Relaxed structures: Pnnm RuSb2(010) on Pbcn MgNb2O6(100)

3 cells of RuSb2(010) on 2 of MgNb2O6(100), with [100] along [010]; the film is strained by +4.4% and −4.6% in the plane and +0.7% along its normal. The learned potential PET-MAD placed the film on the substrate, for up to three pairs of terminations. DFT then relaxed up to 6 Å on each side of the interface, with the rest of the substrate held and the rest of the film rigid, and the same atoms of each slab alone.

The interface (12 Mg, 24 Nb, 72 O, 21 Ru and 42 Sb atoms), relaxed in r2SCAN+rVV10:
171
Lattice="0 5.6844 0 -10.0287 0 0 0 0 57.6" pbc="T T F"
Mg -6.03 4.141 6.789
Mg -1.016 4.141 6.789
O -6.835 2.431 7.129
O -1.82 2.431 7.129
O -9.977 0.307 7.347
O -4.963 0.307 7.347
O -9.361 3.428 7.306
O -4.347 3.428 7.306
O -7.368 5.32 7.407
O -2.354 5.32 7.407
Nb -6.323 1.192 8.296
Nb -1.309 1.192 8.296
Nb -8.807 4.658 8.47
Nb -3.793 4.658 8.47
O -7.974 0.807 9.532
O -2.959 0.807 9.532
O -5.458 4.962 9.611
O -0.444 4.962 9.611
O -5.413 2.15 9.749
O -0.399 2.15 9.749
O -7.903 3.562 9.788
O -2.888 3.562 9.788
Nb -8.795 1.805 10.979
Nb -3.781 1.805 10.979
Nb -6.276 3.886 10.99
Nb -1.262 3.886 10.99
O -7.161 2.243 11.894
O -2.147 2.243 11.894
O -9.669 3.442 11.894
O -4.654 3.442 11.894
O -9.587 0.645 12.118
O -4.572 0.645 12.118
O -7.08 5.04 12.118
O -2.065 5.04 12.118
Mg -6.268 0.938 13.238
Mg -1.254 0.938 13.238
Mg -8.775 4.747 13.238
Mg -3.761 4.747 13.238
O -7.963 0.645 14.359
O -2.949 0.645 14.359
O -5.456 5.04 14.359
O -0.442 5.04 14.359
O -5.375 2.243 14.583
O -0.36 2.243 14.583
O -7.882 3.442 14.583
O -2.867 3.442 14.583
Nb -8.765 1.794 15.494
Nb -3.751 1.794 15.494
Nb -6.258 3.89 15.494
Nb -1.244 3.89 15.494
O -7.118 2.14 16.694
O -2.104 2.14 16.694
O -9.625 3.544 16.694
O -4.611 3.544 16.694
O -9.625 0.702 16.861
O -4.611 0.702 16.861
O -7.118 4.982 16.861
O -2.104 4.982 16.861
Nb -6.258 1.048 18.061
Nb -1.244 1.048 18.061
Nb -8.765 4.636 18.061
Nb -3.751 4.636 18.061
O -7.882 0.6 18.972
O -2.867 0.6 18.972
O -5.375 5.085 18.972
O -0.36 5.085 18.972
O -5.456 2.197 19.196
O -0.442 2.197 19.196
O -7.963 3.487 19.196
O -2.949 3.487 19.196
Mg -8.775 1.904 20.317
Mg -3.761 1.904 20.317
Mg -6.268 3.78 20.317
Mg -1.254 3.78 20.317
O -7.08 2.197 21.437
O -2.065 2.197 21.437
O -9.587 3.487 21.437
O -4.572 3.487 21.437
O -9.669 0.6 21.661
O -4.654 0.6 21.661
O -7.161 5.085 21.661
O -2.147 5.085 21.661
Nb -6.289 1.04 22.572
Nb -1.251 1.06 22.58
Nb -8.79 4.638 22.574
Nb -3.773 4.643 22.563
O -7.903 0.672 23.813
O -2.873 0.689 23.769
O -5.392 5.01 23.785
O -0.373 5.006 23.801
O -5.424 2.15 23.918
O -7.934 3.557 23.93
O -2.891 3.56 23.934
O -0.41 2.114 23.991
Nb -3.795 1.784 25.077
Nb -6.321 3.923 25.141
Nb -1.261 3.883 25.141
Nb -8.764 1.762 25.202
O -7.169 2.293 25.986
O -4.688 3.4 26.026
O -2.244 2.322 26.102
O -9.649 3.431 26.061
O -4.404 0.596 26.268
O -7.001 4.944 26.446
O -1.907 4.974 26.395
O -9.395 0.741 26.565
Mg -3.695 4.697 27.11
Mg -8.767 4.731 27.233
Sb -2.472 1.899 28.449
Sb -5.664 1.874 28.494
Sb -9.098 2.202 29.018
Ru -7.056 3.691 29.618
Ru -1.083 3.683 29.617
Ru -4.074 3.623 29.664
Sb -9.086 5.318 30.409
Sb -5.648 5.529 30.589
Sb -2.497 5.466 30.635
Sb -7.378 2.715 31.973
Sb -4.069 2.708 32.033
Sb -0.759 2.716 31.974
Ru -9.086 0.91 32.861
Ru -5.728 0.916 32.959
Ru -2.395 0.916 32.953
Sb -7.404 4.812 33.919
Sb -4.061 4.812 33.919
Sb -0.718 4.812 33.919
Sb -9.076 1.971 35.349
Sb -5.733 1.971 35.349
Sb -2.39 1.971 35.349
Ru -7.406 3.774 36.32
Ru -4.063 3.774 36.32
Ru -0.72 3.774 36.32
Sb -9.077 5.58 37.29
Sb -5.734 5.58 37.29
Sb -2.391 5.58 37.29
Sb -7.405 2.737 38.721
Sb -4.062 2.737 38.721
Sb -0.719 2.737 38.721
Ru -9.077 0.933 39.691
Ru -5.734 0.933 39.691
Ru -2.391 0.933 39.691
Sb -7.404 4.812 40.662
Sb -4.061 4.812 40.662
Sb -0.718 4.812 40.662
Sb -9.076 1.971 42.092
Sb -5.733 1.971 42.092
Sb -2.39 1.971 42.092
Ru -7.406 3.774 43.063
Ru -4.063 3.774 43.063
Ru -0.72 3.774 43.063
Sb -9.077 5.58 44.033
Sb -5.734 5.58 44.033
Sb -2.391 5.58 44.033
Sb -7.405 2.737 45.464
Sb -4.062 2.737 45.464
Sb -0.719 2.737 45.464
Ru -9.081 0.941 46.45
Ru -5.738 0.941 46.45
Ru -2.395 0.941 46.45
Sb -7.407 4.822 47.398
Sb -4.064 4.822 47.398
Sb -0.721 4.822 47.398
Sb -9.076 1.979 48.898
Sb -5.733 1.979 48.898
Sb -2.39 1.979 48.898
Ru -7.405 3.857 49.721
Ru -4.062 3.857 49.721
Ru -0.72 3.857 49.721
Sb -9.081 5.58 50.905
Sb -5.738 5.58 50.905
Sb -2.395 5.58 50.905

The strained slab of Pnnm RuSb2(010) alone (21 Ru and 42 Sb atoms), relaxed in r2SCAN+rVV10:
63
Lattice="0 5.6844 0 -10.0287 0 0 0 0 35.84" pbc="T T F"
Sb -9.012 1.992 6.741
Sb -5.669 1.993 6.74
Sb -2.326 1.992 6.74
Ru -7.341 3.727 7.909
Ru -3.998 3.728 7.909
Ru -0.656 3.727 7.91
Sb -9.013 5.601 8.73
Sb -5.67 5.602 8.73
Sb -2.327 5.602 8.73
Sb -7.341 2.749 10.212
Sb -3.998 2.749 10.211
Sb -0.655 2.749 10.212
Ru -9.011 0.954 11.171
Ru -5.669 0.955 11.171
Ru -2.327 0.955 11.171
Sb -7.339 4.846 12.147
Sb -3.997 4.846 12.147
Sb -0.654 4.846 12.147
Sb -9.011 2.005 13.577
Sb -5.669 2.005 13.577
Sb -2.326 2.005 13.577
Ru -7.341 3.808 14.549
Ru -3.998 3.808 14.549
Ru -0.655 3.808 14.549
Sb -9.012 5.613 15.519
Sb -5.669 5.613 15.519
Sb -2.326 5.613 15.519
Sb -7.34 2.77 16.949
Sb -3.997 2.77 16.949
Sb -0.654 2.77 16.949
Ru -9.012 0.966 17.92
Ru -5.67 0.966 17.92
Ru -2.327 0.966 17.92
Sb -7.339 4.846 18.89
Sb -3.997 4.846 18.89
Sb -0.654 4.846 18.89
Sb -9.011 2.005 20.32
Sb -5.669 2.005 20.32
Sb -2.326 2.005 20.32
Ru -7.341 3.808 21.292
Ru -3.998 3.808 21.292
Ru -0.655 3.808 21.292
Sb -9.012 5.613 22.262
Sb -5.669 5.613 22.262
Sb -2.326 5.613 22.262
Sb -7.34 2.77 23.692
Sb -3.997 2.77 23.692
Sb -0.654 2.77 23.692
Ru -9.016 0.975 24.678
Ru -5.673 0.975 24.678
Ru -2.33 0.975 24.678
Sb -7.342 4.856 25.627
Sb -3.999 4.856 25.627
Sb -0.656 4.856 25.627
Sb -9.011 2.013 27.126
Sb -5.668 2.013 27.126
Sb -2.326 2.013 27.126
Ru -7.341 3.89 27.949
Ru -3.998 3.89 27.949
Ru -0.655 3.89 27.949
Sb -9.016 5.613 29.134
Sb -5.674 5.613 29.134
Sb -2.331 5.613 29.134
